Relaxed crystal structures

Ba4AsSBr2 (P2/m), relaxed in r2SCAN+rVV10:
{"group": "P2/m", "cell": {"a": 8.002, "b": 4.652, "c": 8.125, "beta": 109.38}, "sites": [["Ba", "2m", 0.2598, 0, 0.7772], ["Ba", "2n", 0.2431, 0.5, 0.2254], ["As", "1a", 0, 0, 0], ["S", "1e", 0.5, 0.5, 0], ["Br", "1f", 0, 0.5, 0.5], ["Br", "1g", 0.5, 0, 0.5]]}

La3NiAu3 (Imm2), relaxed in r2SCAN+rVV10:
{"group": "Imm2", "cell": {"a": 3.973, "b": 4.627, "c": 19.013}, "sites": [["La", "2a", 0, 0, 0], ["La", "2a", 0, 0, 0.358], ["La", "2b", 0, 0.5, 0.1713], ["Ni", "2b", 0, 0.5, 0.6018], ["Au", "2a", 0, 0, 0.5329], ["Au", "2a", 0, 0, 0.8279], ["Au", "2b", 0, 0.5, 0.7328]]}

La3NiAu3 (R-3), relaxed in r2SCAN+rVV10:
{"group": "R-3", "cell": {"a": 13.921, "c": 6.023}, "sites": [["La", "18f", 0.0418, 0.1977, 0.2361], ["Au", "18f", 0.2806, 0.2239, 0.2817], ["Ni", "3a", 0, 0, 0], ["Ni", "3b", 0, 0, 0.5]]}

La3NiAu3 (R3), no spin, relaxed in r2SCAN+rVV10:
{"group": "R3", "cell": {"a": 13.902, "c": 6.088}, "sites": [["La", "9b", 0.0454, 0.2069, 0.2361], ["La", "9b", 0.9609, 0.8104, 0.7643], ["Au", "9b", 0.2803, 0.2242, 0.2813], ["Au", "9b", 0.7201, 0.7777, 0.7172], ["Ni", "3a", 0, 0, 0.057], ["Ni", "3a", 0, 0, 0.4571]]}

V8Sn (I4/mmm), relaxed in r2SCAN+rVV10:
{"group": "I4/mmm", "cell": {"a": 9.11, "c": 3.059}, "sites": [["V", "8h", 0.3214, 0.3214, 0], ["V", "8i", 0.3401, 0, 0], ["Sn", "2a", 0, 0, 0]]}

V8Sn (R-3), relaxed in PBEsol:
{"group": "R-3", "cell": {"a": 7.413, "c": 7.821}, "sites": [["Sn", "3a", 0, 0, 0], ["V", "6c", 0, 0, 0.3475], ["V", "18f", 0.3471, -0.002, 0.1174]]}

Pd5Au (Cmmm), relaxed in r2SCAN+rVV10:
{"group": "Cmmm", "cell": {"a": 3.927, "b": 11.79, "c": 3.934}, "sites": [["Pd", "2a", 0, 0, 0], ["Pd", "4i", 0, 0.3316, 0], ["Pd", "4j", 0, 0.1678, 0.5], ["Au", "2c", 0.5, 0, 0.5]]}

Sr4CdTl3 (I4/mmm), relaxed in r2SCAN+rVV10:
{"group": "I4/mmm", "cell": {"a": 5.707, "c": 16.088}, "sites": [["Sr", "8g", 0, 0.5, 0.1245], ["Cd", "2a", 0, 0, 0], ["Tl", "2b", 0, 0, 0.5], ["Tl", "4e", 0, 0, 0.2509]]}

Sr4CdTl3 (I4/mmm), relaxed in PBEsol:
{"group": "I4/mmm", "cell": {"a": 5.691, "c": 15.905}, "sites": [["Sr", "8g", 0, 0.5, 0.1236], ["Cd", "2a", 0, 0, 0], ["Tl", "2b", 0, 0, 0.5], ["Tl", "4e", 0, 0, 0.2506]]}

Nb6MoRu (I4/mmm), relaxed in r2SCAN+rVV10:
{"group": "I4/mmm", "cell": {"a": 4.557, "c": 13.066}, "sites": [["Nb", "4e", 0, 0, 0.2482], ["Nb", "8g", 0, 0.5, 0.1211], ["Mo", "2a", 0, 0, 0], ["Ru", "2b", 0, 0, 0.5]]}

Nb6MoRu (R-3m), relaxed in r2SCAN+rVV10:
{"group": "R-3m", "cell": {"a": 4.579, "c": 22.288}, "sites": [["Ru", "3a", 0, 0, 0], ["Mo", "3b", 0, 0, 0.5], ["Nb", "6c", 0, 0, 0.1239], ["Nb", "6c", 0, 0, 0.2501], ["Nb", "6c", 0, 0, 0.374]]}
